Relaxed structures: Na2RuF6

In Na2RuF6, one Na atom in 6 was replaced by Mg, Rb or Cd. All runs used one cell of 27 atoms, in which the atoms and the lattice relaxed.

Na2RuF6 (P-31m), spin-polarized, relaxed in r2SCAN:
{"group": "P-31m", "cell": {"a": 5.41, "c": 4.641}, "sites": [["F", "6k", 0, 0.2933, 0.2635], ["Na", "2c", "1/3", "2/3", 0], ["Ru", "1b", 0, 0, 0.5]]}

Na2RuF6 (P-31m), spin-polarized, relaxed in PBEsol:
{"group": "P-31m", "cell": {"a": 5.465, "c": 4.635}, "sites": [["F", "6k", 0, 0.2903, 0.2644], ["Na", "2c", "1/3", "2/3", 0], ["Ru", "1b", 0, 0, 0.5]]}

Mg substituting for Na in Na2RuF6 (P-31m), 1 in 6, spin-polarized, relaxed in r2SCAN:
{"group": "R32", "cell": {"a": 9.247, "c": 13.657}, "sites": [["F", "18f", 0.0815, 0.8555, 0.7518], ["F", "18f", 0.0857, 0.5591, 0.7422], ["F", "18f", 0.0984, 0.8883, 0.4154], ["Mg", "3b", 0, 0, 0.5], ["Na", "6c", 0, 0, 0.1493], ["Na", "9e", 0, 0.34, 0.5], ["Ru", "9d", 0, 0.6548, 0]]}

Mg substituting for Na in Na2RuF6 (P-31m), 1 in 6, spin-polarized, relaxed in PBEsol:
{"group": "R32", "cell": {"a": 9.3, "c": 13.667}, "sites": [["F", "18f", 0.0797, 0.8532, 0.7525], ["F", "18f", 0.0839, 0.5589, 0.7414], ["F", "18f", 0.097, 0.8867, 0.4149], ["Mg", "3b", 0, 0, 0.5], ["Na", "6c", 0, 0, 0.1479], ["Na", "9e", 0, 0.3397, 0.5], ["Ru", "9d", 0, 0.6545, 0]]}

Rb substituting for Na in Na2RuF6 (P-31m), 1 in 6, spin-polarized, relaxed in r2SCAN:
{"group": "R3", "cell": {"a": 9.632, "c": 13.69}, "sites": [["F", "9b", 0.0259, 0.5303, 0.9128], ["F", "9b", 0.0725, 0.5268, 0.2363], ["F", "9b", 0.0895, 0.5687, 0.584], ["F", "9b", 0.1791, 0.7324, 0.0817], ["F", "9b", 0.1947, 0.7484, 0.7643], ["F", "9b", 0.1985, 0.733, 0.419], ["Na", "3a", 0, 0, 0.6321], ["Na", "3a", 0, 0, 0.9902], ["Na", "9b", 0.0001, 0.3316, 0.693], ["Rb", "3a", 0, 0, 0.2653], ["Ru", "9b", 0.0155, 0.6788, 0.4994]]}

Rb substituting for Na in Na2RuF6 (P-31m), 1 in 6, spin-polarized, relaxed in PBEsol:
{"group": "R3", "cell": {"a": 9.662, "c": 13.816}, "sites": [["F", "9b", 0.0279, 0.5311, 0.9121], ["F", "9b", 0.0717, 0.5286, 0.2367], ["F", "9b", 0.0854, 0.5684, 0.5842], ["F", "9b", 0.1775, 0.7282, 0.0814], ["F", "9b", 0.1916, 0.7458, 0.7646], ["F", "9b", 0.1971, 0.7349, 0.4188], ["Na", "3a", 0, 0, 0.6318], ["Na", "3a", 0, 0, 0.9861], ["Na", "9b", 0.0015, 0.3342, 0.3617], ["Rb", "3a", 0, 0, 0.2648], ["Ru", "9b", 0.0149, 0.6793, 0.4993]]}

Cd substituting for Na in Na2RuF6 (P-31m), 1 in 6, spin-polarized, relaxed in r2SCAN:
{"group": "R32", "cell": {"a": 9.421, "c": 13.825}, "sites": [["Cd", "3b", 0, 0, 0.5], ["F", "18f", 0.0868, 0.8569, 0.7478], ["F", "18f", 0.0915, 0.5645, 0.7446], ["F", "18f", 0.1035, 0.5594, 0.0792], ["Na", "6c", 0, 0, 0.156], ["Na", "9e", 0, 0.3437, 0.5], ["Ru", "9d", 0, 0.6609, 0]]}

Cd substituting for Na in Na2RuF6 (P-31m), 1 in 6, spin-polarized, relaxed in PBEsol:
{"group": "R32", "cell": {"a": 9.47, "c": 13.832}, "sites": [["Cd", "3b", 0, 0, 0.5], ["F", "18f", 0.0857, 0.8549, 0.7484], ["F", "18f", 0.0895, 0.5643, 0.7438], ["F", "18f", 0.1044, 0.5616, 0.0787], ["Na", "6c", 0, 0, 0.1548], ["Na", "9e", 0, 0.3428, 0.5], ["Ru", "9d", 0, 0.6606, 0]]}
